Relaxed structures from a DFT study of Ti on Si's site at the 90° Shockley partial in Si (Fd-3m)

They can include metastable forms and reference structures, such as a clean host or a free molecule. Learned potentials proposed many of the starting structures, and made any amorphous part.

The defect in the dipole's cell (Si575Ti, charge +2), relaxed in r2SCAN:
576
Lattice="18.8602 -18.9094 0.0129 21.0645 18.9094 -0.0214 0 0 15.3992" pbc="T T T"
Si 19.635 -16.15 0.034
Si 21.828 -15.352 0.03
Si 15.059 -12.995 0.026
Si 21.73 -12.994 0.019
Si 17.284 -12.204 0.025
Si 23.917 -12.17 0.013
Si 10.548 -9.865 0.025
Si 17.255 -9.836 0.017
Si 23.885 -9.829 0.005
Si 12.782 -9.051 0.005
Si 19.481 -9.053 0.011
Si 19.515 -6.689 0.008
Si 28.308 -5.974 -0.002
Si 8.261 -5.886 0.016
Si 15.066 -5.895 0.007
Si 21.743 -5.901 0.001
Si 34.787 -3.607 0.025
Si 8.185 -3.512 0.006
Si 15.167 -3.528 0.004
Si 21.854 -3.539 -0.001
Si 30.454 -2.855 0.027
Si 3.681 -2.76 0.032
Si 17.44 -2.755 0
Si 17.743 -0.404 0.008
Si 36.636 -0.43 0.032
Si 20.266 2.749 -0.001
Si 33.991 2.715 0.038
Si 7.34 2.789 0.007
Si 13.747 2.894 0.014
Si 29.344 3.426 0.033
Si 22.516 3.54 -0.004
Si 36.214 3.546 0.019
Si 15.956 3.605 0.002
Si 29.365 5.824 0.021
Si 16.017 5.942 0.005
Si 22.623 5.901 -0.001
Si 31.609 6.643 0.015
Si 18.228 6.711 -0.001
Si 24.867 6.674 0.002
Si 24.896 9.043 0.004
Si 18.248 9.06 0.005
Si 13.845 9.83 0.02
Si 20.458 9.847 0.001
Si 27.131 9.824 0.016
Si 13.814 12.166 0.042
Si 20.421 12.207 0.006
Si 27.105 12.201 0.008
Si 16.006 12.959 0.003
Si 22.633 12.992 0.004
Si 22.533 15.353 0.009
Si 18.095 16.127 0.016
Si 3.347 -0.4 0.096
Si 1.083 0.396 0.052
Si 7.63 0.426 0.082
Si 34.387 0.36 0.061
Si 13.35 0.612 0.261
Ti 31.716 -0.742 0.437
Si 11.136 0.615 1.257
Si 11.719 -3.426 1.81
Si 27.758 -0.452 1.835
Si 23.336 0.385 1.843
Si 10.578 2.866 1.761
Si 18.418 -12.983 1.947
Si 25.024 -12.956 1.924
Si 20.627 -12.198 1.941
Si 13.892 -9.857 1.937
Si 20.592 -9.839 1.934
Si 27.188 -9.811 1.9
Si 16.13 -9.059 1.943
Si 29.411 -9.08 1.917
Si 9.431 -9.042 1.949
Si 22.801 -9.043 1.931
Si 29.402 -6.754 1.916
Si 16.164 -6.682 1.942
Si 22.83 -6.69 1.926
Si 9.435 -6.638 1.937
Si 18.41 -5.905 1.934
Si 25.046 -5.912 1.913
Si 11.685 -5.825 1.874
Si 25.14 -3.558 1.912
Si 18.518 -3.539 1.935
Si 20.769 -2.75 1.92
Si 27.357 -2.789 1.934
Si 14.055 -2.701 1.908
Si 21.059 -0.398 1.901
Si 37.703 0.411 1.943
Si 23.633 2.737 1.905
Si 4.075 2.761 1.944
Si 16.97 2.756 1.931
Si 19.196 3.545 1.925
Si 25.928 3.48 1.898
Si 6.23 3.608 1.91
Si 12.713 3.729 1.918
Si 32.728 5.803 1.939
Si 19.3 5.903 1.925
Si 25.995 5.86 1.913
Si 12.734 6.037 1.926
Si 14.95 6.741 1.929
Si 21.525 6.694 1.923
Si 8.345 6.772 1.861
Si 28.269 9.025 1.939
Si 14.95 9.071 1.939
Si 21.558 9.057 1.927
Si 23.783 9.842 1.927
Si 17.151 9.851 1.928
Si 17.112 12.198 1.933
Si 23.757 12.209 1.931
Si 19.309 12.988 1.932
Si 25.981 13.005 1.933
Si 19.207 15.342 1.94
Si 21.397 16.144 1.932
Si 21.076 18.504 1.942
Si 16.317 -16.137 1.96
Si 18.524 -15.343 1.958
Si 13.898 -12.248 1.952
Si 31.583 -5.927 1.974
Si 31.523 -3.568 2.014
Si 4.833 -3.537 1.96
Si 33.738 -2.816 1.966
Si 7.058 -2.709 1.964
Si 14.53 -0.373 2.008
Si 4.478 0.413 2.015
Si 16.747 0.4 1.955
Si 30.435 2.559 1.971
Si 32.739 3.388 1.956
Si 28.255 6.623 1.956
Si 33.459 -0.475 2.117
Si 6.79 -0.343 2.116
Si 30.055 0.169 2.213
Si 11.232 -0.343 3.465
Si 26.581 0.342 3.707
Si 9.471 3.682 3.697
Si 26.089 -9.068 3.832
Si 26.092 -6.739 3.839
Si 12.79 -6.631 3.829
Si 28.308 -6.036 3.841
Si 21.743 -5.901 3.848
Si 28.332 -3.73 3.844
Si 21.851 -3.543 3.841
Si 24.078 -2.757 3.831
Si 10.658 -2.649 3.757
Si 24.342 -0.406 3.788
Si 20.278 2.749 3.844
Si 27.011 2.675 3.846
Si 13.686 2.782 3.824
Si 22.53 3.536 3.829
Si 22.634 5.902 3.84
Si 9.449 6.008 3.763
Si 18.209 6.689 3.847
Si 24.88 6.678 3.834
Si 11.644 6.775 3.846
Si 18.237 9.043 3.849
Si 11.636 9.097 3.848
Si 24.914 9.056 3.844
Si 19.643 -16.142 3.885
Si 21.834 -15.343 3.88
Si 15.076 -12.985 3.873
Si 21.73 -12.989 3.867
Si 17.297 -12.199 3.872
Si 23.926 -12.194 3.858
Si 10.546 -9.872 3.869
Si 17.264 -9.835 3.864
Si 23.887 -9.848 3.852
Si 19.487 -9.053 3.859
Si 12.773 -9.031 3.853
Si 19.52 -6.692 3.854
Si 15.051 -5.87 3.864
Si 8.322 -5.805 3.87
Si 34.805 -3.602 3.9
Si 15.126 -3.492 3.869
Si 8.31 -3.39 3.862
Si 3.657 -2.766 3.876
Si 17.419 -2.743 3.86
Si 3.33 -0.405 3.885
Si 17.727 -0.392 3.914
Si 36.715 -0.4 3.898
Si 1.097 0.406 3.872
Si 13.43 0.425 3.9
Si 19.999 0.395 3.857
Si 34.499 0.434 3.945
Si 34.017 2.758 3.875
Si 7.295 2.892 3.862
Si 29.356 3.365 3.923
Si 15.902 3.554 3.85
Si 36.238 3.564 3.863
Si 29.37 5.785 3.892
Si 15.993 5.908 3.852
Si 31.608 6.632 3.863
Si 13.848 9.845 3.856
Si 20.447 9.836 3.852
Si 27.152 9.856 3.854
Si 13.823 12.181 3.871
Si 20.414 12.195 3.857
Si 27.148 12.25 3.852
Si 16.018 12.964 3.867
Si 22.623 12.984 3.854
Si 22.517 15.344 3.857
Si 18.11 16.144 3.869
Si 30.462 -2.852 4.009
Si 7.699 0.601 4.131
Si 29.934 -0.599 4.504
Si 9.905 0.604 5.128
Si 27.718 -0.605 5.5
Si 10.447 2.849 5.629
Si 11.708 -3.435 5.742
Si 27.305 -2.886 5.747
Si 23.321 0.398 5.733
Si 25.889 3.515 5.748
Si 8.357 6.748 5.713
Si 16.314 -16.139 5.819
Si 18.521 -15.346 5.814
Si 18.415 -12.986 5.802
Si 25.02 -12.945 5.798
Si 13.94 -12.199 5.797
Si 20.625 -12.203 5.795
Si 13.913 -9.824 5.778
Si 20.586 -9.845 5.787
Si 27.192 -9.828 5.754
Si 22.795 -9.056 5.776
Si 29.4 -9.063 5.785
Si 9.428 -9.049 5.793
Si 16.147 -9.044 5.786
Si 16.177 -6.676 5.78
Si 22.816 -6.707 5.774
Si 29.397 -6.741 5.788
Si 9.432 -6.648 5.791
Si 31.603 -5.995 5.826
Si 18.421 -5.903 5.778
Si 25.027 -5.939 5.763
Si 11.678 -5.832 5.767
Si 4.816 -3.551 5.792
Si 25.095 -3.601 5.761
Si 18.531 -3.542 5.773
Si 33.709 -2.79 5.809
Si 7.028 -2.709 5.779
Si 14.015 -2.696 5.816
Si 20.78 -2.749 5.767
Si 21.077 -0.399 5.768
Si 33.454 -0.425 5.821
Si 4.312 0.406 5.841
Si 16.59 0.406 5.837
Si 37.78 0.419 5.809
Si 16.957 2.749 5.776
Si 23.612 2.75 5.76
Si 4.076 2.773 5.794
Si 19.191 3.538 5.765
Si 32.861 3.523 5.816
Si 6.237 3.628 5.806
Si 12.66 3.584 5.75
Si 12.703 5.93 5.756
Si 19.298 5.9 5.771
Si 25.98 5.884 5.764
Si 32.783 5.893 5.79
Si 28.237 6.645 5.786
Si 14.914 6.705 5.771
Si 21.526 6.685 5.765
Si 21.558 9.049 5.773
Si 28.262 9.037 5.778
Si 14.931 9.05 5.779
Si 17.144 9.82 5.775
Si 23.783 9.831 5.771
Si 17.119 12.164 5.779
Si 23.752 12.199 5.775
Si 19.31 12.983 5.783
Si 25.973 12.993 5.774
Si 19.216 15.341 5.791
Si 21.409 16.144 5.789
Si 21.152 18.514 5.803
Si 31.577 -3.673 5.876
Si 6.522 -0.375 5.894
Si 14.267 -0.335 5.944
Si 30.643 2.672 5.868
Si 31.253 0.37 6.16
Si 9.81 -0.376 7.315
Si 26.758 0.335 7.495
Si 10.408 -2.683 7.601
Si 24.445 -0.407 7.614
Si 27.024 2.693 7.646
Si 9.465 3.672 7.588
Si 9.44 5.995 7.639
Si 19.645 -16.146 7.742
Si 21.835 -15.347 7.734
Si 15.068 -12.989 7.728
Si 21.736 -12.987 7.721
Si 17.291 -12.198 7.727
Si 23.923 -12.161 7.714
Si 10.546 -9.86 7.723
Si 17.258 -9.832 7.717
Si 23.896 -9.817 7.705
Si 12.781 -9.049 7.704
Si 19.484 -9.05 7.711
Si 26.104 -9.038 7.678
Si 12.811 -6.664 7.679
Si 19.515 -6.687 7.708
Si 26.124 -6.697 7.688
Si 8.259 -5.885 7.714
Si 15.066 -5.894 7.706
Si 21.742 -5.9 7.699
Si 28.337 -5.931 7.706
Si 28.38 -3.586 7.709
Si 34.808 -3.632 7.706
Si 8.183 -3.511 7.706
Si 15.165 -3.528 7.703
Si 21.851 -3.538 7.696
Si 3.682 -2.761 7.736
Si 17.438 -2.754 7.697
Si 24.085 -2.751 7.681
Si 17.744 -0.404 7.703
Si 36.73 -0.408 7.722
Si 19.985 0.398 7.676
Si 34.521 0.376 7.717
Si 20.265 2.75 7.693
Si 34.016 2.713 7.745
Si 7.338 2.788 7.707
Si 13.747 2.893 7.711
Si 29.332 3.435 7.716
Si 22.515 3.54 7.685
Si 15.956 3.606 7.696
Si 36.227 3.555 7.729
Si 29.36 5.831 7.709
Si 16.017 5.944 7.696
Si 22.622 5.901 7.694
Si 31.605 6.65 7.709
Si 11.646 6.737 7.676
Si 18.228 6.71 7.697
Si 24.866 6.673 7.692
Si 24.895 9.042 7.699
Si 11.642 9.059 7.68
Si 18.248 9.059 7.703
Si 13.85 9.822 7.713
Si 20.459 9.845 7.7
Si 27.129 9.825 7.704
Si 13.826 12.154 7.738
Si 20.424 12.203 7.708
Si 27.104 12.202 7.702
Si 16.021 12.941 7.698
Si 22.635 12.99 7.706
Si 22.535 15.35 7.714
Si 18.107 16.135 7.713
Si 30.594 -2.855 7.836
Si 3.36 -0.4 7.813
Si 1.106 0.402 7.786
Si 7.626 0.425 7.783
Si 13.351 0.611 7.96
Si 31.138 -0.612 8.341
Si 11.137 0.613 8.955
Si 33.307 -0.609 9.448
Si 11.719 -3.424 9.509
Si 27.579 -0.426 9.535
Si 23.312 0.391 9.541
Si 10.579 2.863 9.46
Si 18.416 -12.987 9.649
Si 25.021 -12.961 9.625
Si 13.89 -12.252 9.649
Si 20.625 -12.199 9.643
Si 13.888 -9.859 9.636
Si 20.591 -9.84 9.634
Si 27.182 -9.823 9.599
Si 16.127 -9.061 9.643
Si 29.402 -9.102 9.615
Si 9.429 -9.037 9.647
Si 22.8 -9.043 9.63
Si 29.394 -6.783 9.615
Si 16.162 -6.684 9.642
Si 22.827 -6.69 9.624
Si 9.435 -6.634 9.636
Si 18.407 -5.906 9.633
Si 25.042 -5.91 9.611
Si 11.685 -5.822 9.573
Si 25.133 -3.557 9.61
Si 18.513 -3.54 9.633
Si 33.739 -2.899 9.647
Si 20.762 -2.75 9.616
Si 27.348 -2.786 9.631
Si 14.056 -2.699 9.608
Si 21.044 -0.397 9.599
Si 23.62 2.742 9.602
Si 4.076 2.758 9.648
Si 16.971 2.759 9.628
Si 32.722 3.389 9.647
Si 19.198 3.545 9.623
Si 25.91 3.493 9.592
Si 6.23 3.605 9.612
Si 12.715 3.726 9.616
Si 32.715 5.805 9.632
Si 19.3 5.903 9.624
Si 25.987 5.871 9.61
Si 12.736 6.033 9.624
Si 28.243 6.645 9.639
Si 14.953 6.731 9.624
Si 21.526 6.692 9.621
Si 8.342 6.763 9.56
Si 28.264 9.039 9.63
Si 14.956 9.057 9.631
Si 21.558 9.055 9.628
Si 17.154 9.846 9.63
Si 23.784 9.839 9.626
Si 17.115 12.193 9.636
Si 23.757 12.206 9.632
Si 19.31 12.987 9.634
Si 25.982 13.001 9.632
Si 19.203 15.341 9.64
Si 21.394 16.141 9.638
Si 16.318 -16.145 9.668
Si 18.523 -15.346 9.663
Si 31.59 -6.025 9.698
Si 4.833 -3.541 9.662
Si 7.058 -2.711 9.665
Si 14.534 -0.371 9.707
Si 4.481 0.411 9.73
Si 16.753 0.402 9.654
Si 37.69 0.401 9.681
Si 30.37 2.653 9.702
Si 21.069 18.501 9.668
Si 31.568 -3.703 9.764
Si 6.792 -0.345 9.822
Si 29.768 0.348 9.942
Si 11.236 -0.343 11.164
Si 26.502 0.372 11.441
Si 9.472 3.677 11.396
Si 26.084 -9.075 11.53
Si 26.083 -6.746 11.535
Si 12.79 -6.629 11.529
Si 28.299 -6.047 11.532
Si 21.735 -5.906 11.546
Si 28.322 -3.74 11.535
Si 21.837 -3.547 11.537
Si 24.058 -2.757 11.524
Si 10.659 -2.649 11.458
Si 24.287 -0.401 11.502
Si 34.193 0.334 11.49
Si 20.277 2.75 11.547
Si 13.688 2.782 11.524
Si 22.528 3.537 11.534
Si 22.633 5.903 11.542
Si 9.448 6.001 11.462
Si 18.21 6.689 11.549
Si 24.879 6.679 11.538
Si 11.643 6.764 11.545
Si 11.635 9.083 11.546
Si 24.913 9.057 11.546
Si 19.64 -16.148 11.589
Si 21.831 -15.347 11.582
Si 15.053 -13.011 11.57
Si 21.727 -12.993 11.568
Si 17.279 -12.216 11.57
Si 23.922 -12.199 11.558
Si 10.545 -9.866 11.568
Si 23.883 -9.853 11.551
Si 17.254 -9.848 11.563
Si 19.479 -9.062 11.558
Si 12.772 -9.028 11.552
Si 19.513 -6.699 11.552
Si 15.051 -5.869 11.564
Si 8.323 -5.806 11.571
Si 34.798 -3.61 11.601
Si 15.126 -3.491 11.569
Si 8.311 -3.391 11.562
Si 3.655 -2.771 11.579
Si 17.419 -2.741 11.561
Si 3.322 -0.411 11.596
Si 17.728 -0.39 11.616
Si 36.524 -0.421 11.552
Si 1.082 0.399 11.591
Si 13.434 0.425 11.599
Si 20 0.396 11.564
Si 26.973 2.704 11.552
Si 33.967 2.708 11.556
Si 7.297 2.888 11.562
Si 29.293 3.465 11.623
Si 36.199 3.529 11.556
Si 15.905 3.553 11.551
Si 15.995 5.907 11.554
Si 29.343 5.85 11.591
Si 31.602 6.641 11.56
Si 18.237 9.043 11.553
Si 13.858 9.797 11.561
Si 20.447 9.835 11.553
Si 27.151 9.857 11.555
Si 13.839 12.115 11.581
Si 20.412 12.195 11.559
Si 27.148 12.249 11.553
Si 16.013 12.953 11.57
Si 22.622 12.981 11.556
Si 22.514 15.341 11.56
Si 18.093 16.145 11.564
Si 30.464 -2.888 11.693
Si 7.705 0.599 11.833
Si 29.869 -0.635 12.102
Si 9.91 0.604 12.829
Si 27.686 -0.624 13.174
Si 10.449 2.849 13.33
Si 11.709 -3.435 13.442
Si 27.268 -2.905 13.425
Si 8.354 6.74 13.41
Si 16.285 -16.156 13.509
Si 18.5 -15.361 13.508
Si 18.402 -12.999 13.499
Si 25.017 -12.949 13.496
Si 13.931 -12.205 13.493
Si 20.613 -12.213 13.493
Si 20.577 -9.854 13.486
Si 13.909 -9.828 13.476
Si 27.185 -9.838 13.451
Si 22.786 -9.065 13.475
Si 29.393 -9.08 13.48
Si 9.429 -9.049 13.496
Si 16.144 -9.048 13.485
Si 29.382 -6.761 13.479
Si 16.176 -6.679 13.479
Si 22.804 -6.717 13.472
Si 9.434 -6.648 13.492
Si 25.013 -5.95 13.458
Si 31.596 -6.044 13.505
Si 18.419 -5.905 13.478
Si 11.679 -5.832 13.467
Si 4.818 -3.554 13.492
Si 25.064 -3.613 13.451
Si 18.53 -3.544 13.474
Si 20.779 -2.751 13.47
Si 33.667 -2.813 13.514
Si 7.029 -2.711 13.479
Si 14.017 -2.695 13.517
Si 33.289 -0.451 13.535
Si 21.074 -0.4 13.483
Si 4.319 0.404 13.539
Si 16.591 0.407 13.54
Si 23.317 0.399 13.463
Si 37.641 0.388 13.476
Si 4.076 2.769 13.493
Si 16.958 2.75 13.479
Si 23.607 2.752 13.47
Si 30.587 2.751 13.515
Si 19.192 3.537 13.469
Si 25.88 3.522 13.47
Si 32.839 3.513 13.498
Si 6.237 3.624 13.505
Si 12.662 3.583 13.452
Si 12.704 5.928 13.458
Si 19.299 5.899 13.473
Si 25.977 5.89 13.474
Si 32.774 5.887 13.487
Si 14.917 6.696 13.48
Si 21.527 6.685 13.469
Si 28.231 6.662 13.507
Si 14.934 9.038 13.494
Si 21.558 9.049 13.475
Si 28.259 9.047 13.488
Si 17.141 9.823 13.48
Si 23.784 9.83 13.474
Si 17.111 12.17 13.487
Si 23.753 12.197 13.476
Si 19.302 12.987 13.483
Si 25.975 12.989 13.477
Si 19.204 15.346 13.486
Si 21.398 16.145 13.487
Si 21.066 18.506 13.49
Si 31.547 -3.734 13.572
Si 6.527 -0.377 13.593
Si 14.268 -0.334 13.645
Si 30.992 0.439 13.789
Si 9.813 -0.376 15.015
Si 26.826 0.312 15.223
Si 10.409 -2.683 15.301
Si 24.486 -0.412 15.325
Si 27.04 2.68 15.35
Si 9.466 3.674 15.288
Si 9.44 5.997 15.339
Si 26.092 -9.056 15.376
Si 12.812 -6.666 15.379
Si 26.099 -6.722 15.384
Si 28.298 -3.647 15.39
Si 24.089 -2.752 15.384
Si 19.983 0.397 15.386
Si 11.646 6.74 15.378
Si 11.639 9.063 15.382
